Relaxed point defects in K2Zn3Te4 (Ibam)

Each is one defect in a periodic cell, named by the atoms that it adds and removes. Nearby atoms may have rearranged, and its site needn't be the most stable one. Unless it was free, the lattice is the bulk crystal's, which may come from another functional.

One Zn vacancy (K16Te32Zn23), relaxed in r2SCAN+rVV10:
71
Lattice="12.4219 0 0 -6.2109 12.1769 0 -12.4219 0 14.6896" pbc="T T T"
K -4.526 10.555 0.015
K 1.677 10.706 0.01
K 10.846 1.48 0.073
Te 1.432 1.296 1.851
Te 4.505 4.554 2.021
Te 1.578 7.763 1.981
Te 4.8 10.522 2.129
Te -1.398 10.738 2.109
Te 7.841 1.795 2.201
Te -4.387 7.525 2.157
Te -1.046 4.501 2.729
Zn 2.847 2.764 3.376
Zn 2.932 6.101 3.491
Zn 0 0.086 3.672
Zn 6.211 0.206 3.672
Zn 6.211 3.435 3.672
Zn -6.211 8.797 3.672
Zn 0 9.024 3.672
Zn -3.038 9.391 3.675
Zn 3.038 9.391 3.67
Zn -2.932 6.101 3.854
Zn -2.847 2.764 3.969
Te 1.046 4.501 4.616
Te 4.581 1.795 5.144
Te -8.035 7.525 5.187
Te -4.8 10.522 5.216
Te 1.398 10.738 5.236
Te -4.505 4.554 5.324
Te -1.578 7.763 5.364
Te -1.432 1.296 5.494
K 1.576 1.48 7.272
K -1.496 4.474 7.346
K 1.421 7.672 7.349
K -7.896 10.555 7.33
K -1.677 10.706 7.335
K -4.513 1.513 7.354
K -4.709 7.621 7.357
K -7.529 4.589 7.458
Te 1.621 4.526 9.299
Te -7.61 1.538 9.361
Te -7.85 7.658 9.399
Te -10.965 10.619 9.448
Te -4.778 10.609 9.415
Te -1.492 1.571 9.523
Te -4.497 4.517 9.522
Te -1.673 7.601 9.482
Zn -9.321 2.816 10.882
Zn -9.339 6.078 10.907
Zn -6.211 0.002 11.017
Zn -6.211 3.221 11.017
Zn 0 3.271 11.017
Zn -12.422 8.915 11.017
Zn -6.211 8.916 11.017
Zn -9.303 9.341 11.031
Zn -3.119 9.341 11.004
Zn -6.211 12.162 11.017
Zn -3.083 6.078 11.127
Zn -3.101 2.816 11.153
Te -10.93 1.571 12.511
Te -7.925 4.517 12.513
Te -10.749 7.601 12.552
Te -4.572 7.658 12.636
Te -13.879 10.619 12.586
Te -7.643 10.609 12.619
Te -4.812 1.538 12.673
Te -1.621 4.526 12.736
K -4.893 4.589 14.577
K -7.909 1.513 14.681
K -10.926 4.474 14.688
K -7.713 7.621 14.677
K -13.843 7.672 14.686
